Relaxed crystal structures

Na3PO4 (Fm-3m), relaxed in r2SCAN:
{"group": "Fm-3m", "cell": {"a": 9.83}, "sites": [["Na", "24e", 0.2237, 0, 0], ["P", "8c", 0.25, 0.25, 0.25], ["O", "32f", 0.1591, 0.1591, 0.1591]]}

Na2AgPO4 (I-42m), relaxed in r2SCAN:
{"group": "I-42m", "cell": {"a": 4.871, "c": 9.169}, "sites": [["Ag", "2b", 0, 0, 0.5], ["Na", "4d", 0, 0.5, 0.25], ["P", "2a", 0, 0, 0], ["O", "8i", 0.1817, 0.1817, 0.0995]]}

Na2YO(PO4) (P4/nmm), relaxed in r2SCAN:
{"group": "P4/nmm", "origin": 2, "cell": {"a": 7.026, "c": 4.69}, "sites": [["Na", "4e", 0, 0, 0.5], ["P", "2a", 0.75, 0.25, 0], ["Y", "2c", 0.25, 0.25, 0.9273], ["O", "8i", 0.25, 0.5687, 0.8151], ["O", "2c", 0.25, 0.25, 0.3731]]}

Na4Sr2O(PO4)2 (I4/mmm), relaxed in r2SCAN:
{"group": "I4/mmm", "cell": {"a": 6.961, "c": 10.059}, "sites": [["Na", "8h", 0.2518, 0.2518, 0], ["Sr", "4e", 0, 0, 0.2343], ["P", "4d", 0, 0.5, 0.25], ["O", "16n", 0, 0.3198, 0.34], ["O", "2a", 0, 0, 0]]}

Na4Ba2O(PO4)2 (I4/mmm), relaxed in r2SCAN:
{"group": "I4/mmm", "cell": {"a": 7.184, "c": 10.316}, "sites": [["Na", "8h", 0.2535, 0.2535, 0], ["Ba", "4e", 0, 0, 0.2321], ["P", "4d", 0, 0.5, 0.25], ["O", "16n", 0, 0.3271, 0.3399], ["O", "2a", 0, 0, 0]]}

Na4Sr2O(PO4)2 (I4/m), relaxed in r2SCAN:
{"group": "I4/m", "cell": {"a": 6.577, "c": 10.329}, "sites": [["Na", "8h", 0.1739, 0.3074, 0], ["Sr", "4e", 0, 0, 0.2266], ["P", "4d", 0, 0.5, 0.25], ["O", "2a", 0, 0, 0], ["O", "16i", 0.0953, 0.3366, 0.3391]]}

Na2AgPO4 (I-4), relaxed in r2SCAN:
{"group": "I-4", "cell": {"a": 4.845, "c": 9.347}, "sites": [["Na", "2b", 0, 0, 0.5], ["Na", "2c", 0, 0.5, 0.25], ["Ag", "2d", 0, 0.5, 0.75], ["P", "2a", 0, 0, 0], ["O", "8g", 0.1775, 0.1934, 0.0946]]}

NaPO3 (R32), relaxed in r2SCAN:
{"group": "R32", "cell": {"a": 6.578, "c": 16.106}, "sites": [["Na", "9e", 0.6892, 0, 0.5], ["P", "9d", 0.2634, 0, 0], ["O", "9d", 0.7804, 0, 0], ["O", "18f", 0.3689, 0.9982, 0.0813]]}
